Relaxed structures from a DFT study of Au on W's site at the top of the slip by 1/2[1-11] on (110) in W (Im-3m)

They can include metastable forms and reference structures, such as a clean host or a free molecule. Learned potentials proposed many of the starting structures, and made any amorphous part.

A guest at one site (AuW119), relaxed in r2SCAN with the slip held:
120
Lattice="7.3183 -5.1748 0 1.8296 10.3497 0 0.4574 -1.2937 22.5901" pbc="T T T"
W 5.49 -3.882 1.029
W 1.829 -1.294 1.028
W 4.575 -1.293 1.026
W 7.318 -1.294 1.029
W 0.915 1.294 1.029
W 3.658 1.293 1.029
W 6.403 1.294 1.029
W 2.745 3.882 1.025
W 5.488 3.881 1.029
W 8.233 3.881 1.026
W 1.83 6.468 1.03
W 4.575 6.47 1.03
W 7.32 -5.174 3.272
W 3.659 -2.587 3.272
W 6.4 -2.586 3.271
W 2.748 -0.002 3.271
W 5.488 0 3.272
W 8.233 -0.001 3.268
W 1.828 2.587 3.271
W 4.572 2.588 3.269
W 7.317 2.588 3.269
W 3.66 5.174 3.271
W 6.405 5.175 3.269
W 2.744 7.763 3.269
W 5.487 -3.878 5.512
W 1.834 -1.297 5.513
W 4.574 -1.294 5.529
W 7.314 -1.291 5.512
W 0.915 1.294 5.503
W 3.66 1.29 5.511
W 6.402 1.295 5.506
W 2.745 3.885 5.502
W 5.489 3.88 5.514
W 8.233 3.878 5.501
W 1.829 6.469 5.509
W 4.576 6.468 5.506
W 7.302 -5.194 7.722
W 3.667 -2.595 7.747
W 5.483 0.008 7.747
W 8.226 0.005 7.741
W 1.846 2.607 7.721
W 4.575 2.584 7.743
W 7.322 2.586 7.744
W 3.656 5.177 7.743
W 6.401 5.177 7.742
W 2.751 7.757 7.74
W 6.425 -2.606 7.767
W 2.721 0.019 7.767
W 5.444 -3.877 10.03
W 1.85 -1.377 9.977
W 4.574 -1.29 9.957
W 7.297 -1.214 9.979
Au 0.915 1.295 9.981
W 3.703 1.287 10.034
W 6.434 1.327 10
W 2.713 3.855 9.975
W 5.488 3.881 9.967
W 8.265 3.909 9.975
W 4.545 6.436 10
W 1.831 6.468 10.006
W 6.842 -3.869 12.401
W 3.191 -1.265 12.4
W 5.959 -1.32 12.406
W 2.302 1.282 12.402
W 5.037 1.297 12.446
W 7.768 1.279 12.442
W 1.395 3.907 12.437
W 4.122 3.885 12.405
W 6.855 3.876 12.407
W 3.211 6.484 12.439
W 5.942 6.465 12.448
W 2.263 9.029 12.436
W 7.774 -2.594 14.648
W 1.373 0.006 14.647
W 5.03 -2.586 14.655
W 4.116 -0.001 14.655
W 6.863 -0.005 14.673
W 3.202 2.592 14.662
W 5.944 2.59 14.666
W 8.687 2.589 14.669
W 2.292 5.172 14.669
W 5.032 5.173 14.665
W 7.777 5.171 14.663
W 4.114 7.768 14.673
W 6.861 -3.88 16.891
W 3.202 -1.292 16.894
W 5.945 -1.295 16.895
W 2.286 1.292 16.891
W 5.03 1.294 16.897
W 7.774 1.292 16.899
W 1.373 3.879 16.899
W 4.117 3.88 16.899
W 6.862 3.882 16.898
W 3.203 6.47 16.899
W 5.947 6.468 16.898
W 2.287 9.057 16.9
W 5.032 -2.587 19.136
W 7.775 -2.59 19.135
W 1.373 0.002 19.134
W 4.116 0 19.137
W 6.861 0 19.135
W 3.202 2.588 19.136
W 5.946 2.586 19.137
W 8.691 2.589 19.137
W 2.286 5.174 19.136
W 5.032 5.176 19.135
W 7.776 5.175 19.137
W 4.117 7.762 19.137
W 6.862 -3.882 21.378
W 3.201 -1.292 21.378
W 5.945 -1.295 21.379
W 2.287 1.294 21.38
W 5.032 1.293 21.378
W 7.776 1.292 21.38
W 1.371 3.882 21.378
W 4.116 3.881 21.379
W 6.86 3.882 21.379
W 3.203 6.469 21.379
W 5.947 6.468 21.379
W 2.288 9.056 21.379

A guest at one site (AuW119), relaxed in r2SCAN with the slip held:
120
Lattice="7.3183 -5.1748 0 1.8296 10.3497 0 0.4574 -1.2937 22.5901" pbc="T T T"
W 5.487 -3.88 1.03
W 1.831 -1.295 1.029
W 4.574 -1.294 1.027
W 7.318 -1.294 1.025
W 0.913 1.293 1.027
W 3.659 1.294 1.026
W 6.403 1.294 1.026
W 2.745 3.881 1.026
W 5.49 3.881 1.026
W 8.234 3.882 1.027
W 1.829 6.469 1.026
W 4.574 6.468 1.027
W 7.318 -5.175 3.266
W 3.659 -2.588 3.285
W 6.401 -2.585 3.266
W 2.747 -0.002 3.266
W 5.488 0 3.266
W 8.233 0 3.269
W 1.832 2.59 3.26
W 4.574 2.588 3.271
W 7.316 2.584 3.26
W 3.659 5.176 3.266
W 6.402 5.177 3.266
W 2.748 7.76 3.266
W 5.504 -3.894 5.531
W 1.815 -1.282 5.531
W 4.573 -1.293 5.505
W 7.315 -1.291 5.503
W 0.926 1.312 5.481
W 3.663 1.293 5.505
W 6.403 1.293 5.507
W 2.745 3.882 5.507
W 5.485 3.882 5.505
W 8.223 3.864 5.479
W 1.832 6.465 5.503
W 4.574 6.468 5.505
W 3.659 -2.588 7.736
W 6.385 -2.541 7.744
W 5.506 0.016 7.742
W 8.233 0.001 7.741
W 1.809 2.566 7.737
W 4.574 2.588 7.741
W 7.339 2.61 7.738
W 3.642 5.158 7.742
W 2.765 7.717 7.744
Au 7.316 -5.177 7.802
W 2.791 0.001 7.753
W 6.358 5.174 7.754
W 5.503 -3.905 9.94
W 1.816 -1.27 9.942
W 4.558 -1.299 10.002
W 7.32 -1.275 9.994
W 3.67 1.294 9.984
W 6.393 1.293 9.983
W 0.926 1.374 10.045
W 8.223 3.801 10.047
W 2.755 3.883 9.984
W 5.476 3.88 9.986
W 1.828 6.451 9.991
W 4.59 6.471 10.002
W 6.863 -3.878 12.413
W 3.192 -1.305 12.408
W 5.948 -1.285 12.429
W 2.295 1.285 12.44
W 5.028 1.291 12.425
W 7.776 1.301 12.416
W 1.373 3.872 12.418
W 4.121 3.884 12.428
W 6.853 3.887 12.442
W 3.199 6.461 12.428
W 5.956 6.48 12.405
W 2.283 9.054 12.414
W 5.031 -2.587 14.661
W 7.777 -2.588 14.665
W 1.374 -0.002 14.662
W 4.119 -0.002 14.667
W 6.863 -0.001 14.663
W 3.202 2.588 14.667
W 5.946 2.587 14.667
W 8.69 2.588 14.667
W 2.285 5.176 14.663
W 5.028 5.177 14.669
W 7.774 5.178 14.663
W 4.117 7.762 14.661
W 6.861 -3.881 16.897
W 3.201 -1.294 16.896
W 5.947 -1.294 16.898
W 2.287 1.292 16.898
W 5.031 1.293 16.898
W 7.776 1.294 16.898
W 1.372 3.881 16.898
W 4.117 3.881 16.898
W 6.861 3.882 16.899
W 3.201 6.469 16.9
W 5.947 6.469 16.896
W 2.287 9.056 16.896
W 5.03 -2.587 19.136
W 7.775 -2.587 19.136
W 1.372 -0.001 19.136
W 4.117 0 19.136
W 6.861 0 19.136
W 3.202 2.587 19.136
W 5.945 2.588 19.137
W 8.691 2.588 19.137
W 2.288 5.175 19.136
W 5.032 5.175 19.137
W 7.776 5.175 19.135
W 4.117 7.762 19.135
W 6.861 -3.881 21.379
W 3.201 -1.293 21.379
W 5.945 -1.295 21.379
W 2.287 1.295 21.378
W 5.032 1.294 21.379
W 7.775 1.293 21.378
W 1.372 3.881 21.38
W 4.117 3.881 21.38
W 6.861 3.881 21.379
W 3.202 6.469 21.379
W 5.946 6.468 21.377
W 2.288 9.056 21.379

A guest at one site (AuW119), relaxed in r2SCAN with the slip held:
120
Lattice="7.3183 -5.1748 0 1.8296 10.3497 0 0.4574 -1.2937 22.5901" pbc="T T T"
W 5.486 -3.88 1.023
W 1.832 -1.295 1.022
W 4.574 -1.293 1.043
W 7.315 -1.292 1.022
W 0.915 1.294 1.02
W 3.662 1.291 1.022
W 6.402 1.292 1.024
W 2.748 3.886 1.017
W 5.488 3.881 1.028
W 8.23 3.877 1.017
W 1.829 6.468 1.028
W 4.575 6.471 1.024
W 7.3 -5.201 3.228
W 1.846 2.611 3.225
W 3.659 -2.586 3.264
W 6.421 -2.6 3.288
W 2.728 0.014 3.288
W 5.49 -0.001 3.264
W 8.232 0.004 3.266
W 4.579 2.587 3.266
W 7.315 2.584 3.27
W 3.662 5.179 3.27
W 6.399 5.176 3.266
W 2.746 7.759 3.266
W 5.441 -3.879 5.515
W 1.846 -1.337 5.511
W 4.574 -1.294 5.51
W 7.301 -1.251 5.512
Au 0.917 1.297 5.502
W 3.707 1.29 5.513
W 6.418 1.313 5.509
W 2.727 3.857 5.507
W 5.489 3.88 5.512
W 8.25 3.906 5.507
W 4.56 6.449 5.509
W 1.829 6.468 5.511
W 6.424 -2.602 7.722
W 2.724 0.014 7.721
W 8.234 0.003 7.748
W 4.579 2.587 7.745
W 7.319 2.586 7.747
W 3.659 5.176 7.746
W 6.399 5.175 7.746
W 2.742 7.759 7.748
W 7.313 -5.196 7.791
W 3.662 -2.588 7.755
W 5.486 0.001 7.755
W 1.836 2.61 7.79
W 5.492 -3.887 9.995
W 1.841 -1.298 9.993
W 4.575 -1.292 9.959
W 7.306 -1.289 9.994
W 0.915 1.292 9.995
W 3.657 1.299 9.994
W 6.401 1.294 9.99
W 2.756 3.886 10.005
W 5.487 3.881 9.982
W 8.221 3.874 10.004
W 1.83 6.468 9.983
W 4.576 6.47 9.99
W 6.858 -3.882 12.424
W 3.205 -1.294 12.418
W 5.944 -1.296 12.42
W 2.289 1.296 12.424
W 5.034 1.292 12.423
W 7.778 1.293 12.421
W 1.369 3.876 12.431
W 4.115 3.882 12.425
W 6.862 3.88 12.423
W 3.199 6.471 12.422
W 5.942 6.469 12.426
W 2.292 9.061 12.432
W 5.032 -2.587 14.665
W 7.774 -2.588 14.666
W 1.374 0.001 14.664
W 4.117 0 14.664
W 6.86 0 14.665
W 3.203 2.586 14.666
W 5.947 2.587 14.663
W 8.69 2.588 14.664
W 2.287 5.175 14.664
W 5.031 5.175 14.663
W 7.775 5.175 14.667
W 4.117 7.762 14.666
W 6.861 -3.882 16.896
W 3.202 -1.294 16.896
W 5.946 -1.293 16.897
W 2.287 1.294 16.898
W 5.032 1.293 16.897
W 7.776 1.294 16.897
W 1.371 3.881 16.897
W 4.117 3.881 16.897
W 6.86 3.882 16.897
W 3.203 6.468 16.897
W 5.946 6.47 16.898
W 2.287 9.056 16.897
W 5.031 -2.588 19.134
W 7.776 -2.587 19.136
W 1.373 0 19.136
W 4.116 0 19.136
W 6.861 0 19.137
W 3.202 2.588 19.133
W 5.946 2.587 19.136
W 8.69 2.587 19.134
W 2.287 5.175 19.137
W 5.031 5.175 19.137
W 7.776 5.175 19.136
W 4.116 7.762 19.137
W 6.859 -3.879 21.38
W 3.205 -1.296 21.379
W 5.945 -1.294 21.378
W 2.286 1.293 21.377
W 5.03 1.295 21.376
W 7.775 1.293 21.377
W 1.372 3.88 21.376
W 4.118 3.882 21.377
W 6.862 3.881 21.375
W 3.201 6.469 21.376
W 5.946 6.469 21.379
W 2.287 9.057 21.377

A guest at one site (AuW119), relaxed in r2SCAN with the slip held:
120
Lattice="7.3183 -5.1748 0 1.8296 10.3497 0 0.4574 -1.2937 22.5901" pbc="T T T"
W 5.506 -3.895 1.049
W 1.811 -1.281 1.049
W 4.575 -1.295 1.021
W 7.317 -1.29 1.026
W 0.934 1.318 0.987
W 3.663 1.293 1.025
W 6.401 1.29 1.027
W 2.747 3.885 1.027
W 5.485 3.881 1.025
W 8.216 3.858 0.985
W 1.83 6.465 1.025
W 4.573 6.47 1.021
Au 7.316 -5.179 3.267
W 3.659 -2.587 3.271
W 6.388 -2.544 3.271
W 2.795 -0.003 3.27
W 5.503 0.021 3.271
W 8.234 0.001 3.272
W 1.812 2.56 3.271
W 4.575 2.588 3.272
W 7.336 2.615 3.271
W 3.645 5.154 3.272
W 6.352 5.18 3.271
W 2.761 7.719 3.272
W 5.506 -3.894 5.489
W 1.812 -1.281 5.489
W 4.574 -1.295 5.518
W 7.318 -1.291 5.515
W 3.663 1.293 5.515
W 6.402 1.291 5.512
W 2.747 3.884 5.512
W 5.485 3.881 5.515
W 1.831 6.466 5.515
W 4.574 6.469 5.519
W 0.93 1.318 5.552
W 8.218 3.858 5.554
W 3.66 -2.587 7.726
W 5.488 -0.002 7.746
W 8.233 0 7.746
W 4.574 2.588 7.744
W 3.66 5.177 7.747
W 7.319 -5.175 7.751
W 6.4 -2.585 7.752
W 2.748 -0.002 7.751
W 1.836 2.591 7.757
W 7.311 2.583 7.758
W 6.4 5.177 7.752
W 2.749 7.76 7.753
W 5.487 -3.879 9.983
W 1.832 -1.296 9.983
W 4.573 -1.295 9.988
W 7.321 -1.296 9.99
W 0.912 1.291 9.987
W 3.66 1.291 9.991
W 6.404 1.295 9.986
W 2.742 3.881 9.987
W 5.488 3.884 9.991
W 8.236 3.883 9.987
W 1.828 6.473 9.992
W 4.575 6.468 9.989
W 6.86 -3.878 12.422
W 3.201 -1.29 12.424
W 5.943 -1.294 12.42
W 2.286 1.294 12.424
W 5.032 1.295 12.421
W 7.776 1.289 12.422
W 1.373 3.882 12.422
W 4.117 3.879 12.421
W 6.861 3.881 12.425
W 3.205 6.471 12.425
W 5.946 6.466 12.423
W 2.288 9.056 12.42
W 5.03 -2.588 14.663
W 7.774 -2.587 14.663
W 1.371 0.001 14.663
W 4.117 0 14.663
W 6.861 0 14.663
W 3.202 2.588 14.663
W 5.946 2.587 14.664
W 8.691 2.587 14.662
W 2.288 5.175 14.662
W 5.032 5.175 14.664
W 7.777 5.174 14.661
W 4.117 7.763 14.662
W 6.861 -3.881 16.898
W 3.201 -1.293 16.897
W 5.945 -1.294 16.897
W 2.287 1.295 16.894
W 5.031 1.294 16.897
W 7.776 1.292 16.894
W 1.372 3.881 16.898
W 4.117 3.882 16.897
W 6.862 3.88 16.897
W 3.202 6.469 16.897
W 5.946 6.468 16.895
W 2.287 9.056 16.896
W 5.032 -2.587 19.136
W 7.776 -2.588 19.133
W 1.371 -0.001 19.135
W 4.116 0 19.133
W 6.861 0 19.135
W 3.202 2.588 19.135
W 5.947 2.587 19.132
W 8.691 2.588 19.135
W 2.287 5.176 19.133
W 5.031 5.175 19.135
W 7.773 5.177 19.137
W 4.119 7.76 19.137
W 6.858 -3.88 21.373
W 3.205 -1.295 21.374
W 5.945 -1.296 21.376
W 2.29 1.298 21.367
W 5.031 1.294 21.38
W 7.772 1.289 21.367
W 1.372 3.881 21.38
W 4.118 3.883 21.376
W 6.858 3.883 21.374
W 3.205 6.467 21.374
W 5.946 6.468 21.396
W 2.287 9.056 21.371

A guest at one site (AuW119), relaxed in r2SCAN with the slip held:
120
Lattice="7.3183 -5.1748 0 1.8296 10.3497 0 0.4574 -1.2937 22.5901" pbc="T T T"
W 5.439 -3.879 1.03
W 1.846 -1.338 1.029
W 4.574 -1.294 1.028
W 7.301 -1.251 1.028
Au 0.918 1.298 1.028
W 3.709 1.29 1.028
W 6.418 1.314 1.029
W 2.725 3.853 1.028
W 5.488 3.88 1.028
W 8.252 3.91 1.028
W 4.56 6.449 1.029
W 1.829 6.467 1.029
W 7.3 -5.198 3.312
W 3.658 -2.586 3.279
W 6.421 -2.6 3.252
W 2.727 0.013 3.252
W 5.489 -0.001 3.279
W 8.232 0.003 3.275
W 1.848 2.61 3.313
W 4.579 2.587 3.275
W 7.315 2.584 3.272
W 3.662 5.178 3.272
W 6.399 5.176 3.275
W 2.745 7.759 3.275
W 5.485 -3.879 5.516
W 1.832 -1.295 5.516
W 4.574 -1.294 5.495
W 7.316 -1.292 5.516
W 0.915 1.294 5.519
W 3.663 1.291 5.515
W 6.402 1.292 5.514
W 2.749 3.885 5.523
W 5.489 3.881 5.51
W 8.228 3.877 5.522
W 1.83 6.468 5.51
W 4.576 6.47 5.514
W 7.319 -5.173 7.746
W 3.659 -2.587 7.746
W 6.401 -2.585 7.745
W 2.747 -0.002 7.743
W 5.489 -0.001 7.746
W 8.233 -0.002 7.748
W 1.83 2.586 7.746
W 4.574 2.587 7.748
W 7.319 2.588 7.747
W 3.66 5.175 7.747
W 6.403 5.175 7.749
W 2.743 7.763 7.747
W 5.489 -3.88 9.987
W 1.829 -1.293 9.986
W 4.574 -1.292 9.989
W 7.319 -1.295 9.987
W 0.915 1.292 9.985
W 3.659 1.292 9.985
W 6.403 1.293 9.984
W 2.747 3.88 9.99
W 5.49 3.882 9.986
W 8.232 3.881 9.99
W 1.829 6.468 9.983
W 4.573 6.473 9.984
W 6.862 -3.88 12.422
W 3.202 -1.295 12.42
W 5.946 -1.293 12.423
W 2.286 1.294 12.421
W 5.032 1.295 12.42
W 7.776 1.293 12.42
W 1.37 3.884 12.422
W 4.116 3.882 12.423
W 6.86 3.88 12.422
W 3.203 6.467 12.419
W 5.948 6.465 12.421
W 2.287 9.056 12.423
W 5.031 -2.587 14.662
W 7.776 -2.588 14.663
W 1.372 0 14.663
W 4.115 0 14.662
W 6.86 0 14.663
W 3.202 2.588 14.661
W 5.946 2.587 14.663
W 8.691 2.587 14.66
W 2.287 5.176 14.663
W 5.032 5.175 14.664
W 7.776 5.175 14.663
W 4.117 7.762 14.662
W 6.859 -3.88 16.898
W 3.203 -1.296 16.898
W 5.946 -1.294 16.896
W 2.287 1.293 16.896
W 5.031 1.294 16.894
W 7.775 1.294 16.895
W 1.372 3.88 16.894
W 4.117 3.882 16.895
W 6.862 3.881 16.894
W 3.201 6.469 16.894
W 5.946 6.469 16.896
W 2.288 9.057 16.895
W 7.773 -2.586 19.13
W 1.372 0 19.129
W 4.12 -0.002 19.13
W 6.86 -0.001 19.133
W 3.205 2.592 19.125
W 5.946 2.587 19.137
W 8.688 2.583 19.125
W 2.287 5.175 19.136
W 5.032 5.176 19.133
W 7.773 5.176 19.131
W 4.119 7.761 19.13
W 5.031 -2.588 19.152
W 2.305 1.317 21.335
W 2.268 9.032 21.338
W 6.881 -3.895 21.4
W 3.183 -1.28 21.4
W 5.946 -1.295 21.371
W 5.036 1.292 21.375
W 7.773 1.29 21.378
W 1.37 3.885 21.376
W 4.119 3.885 21.378
W 6.856 3.882 21.376
W 3.203 6.465 21.376
W 5.947 6.469 21.371
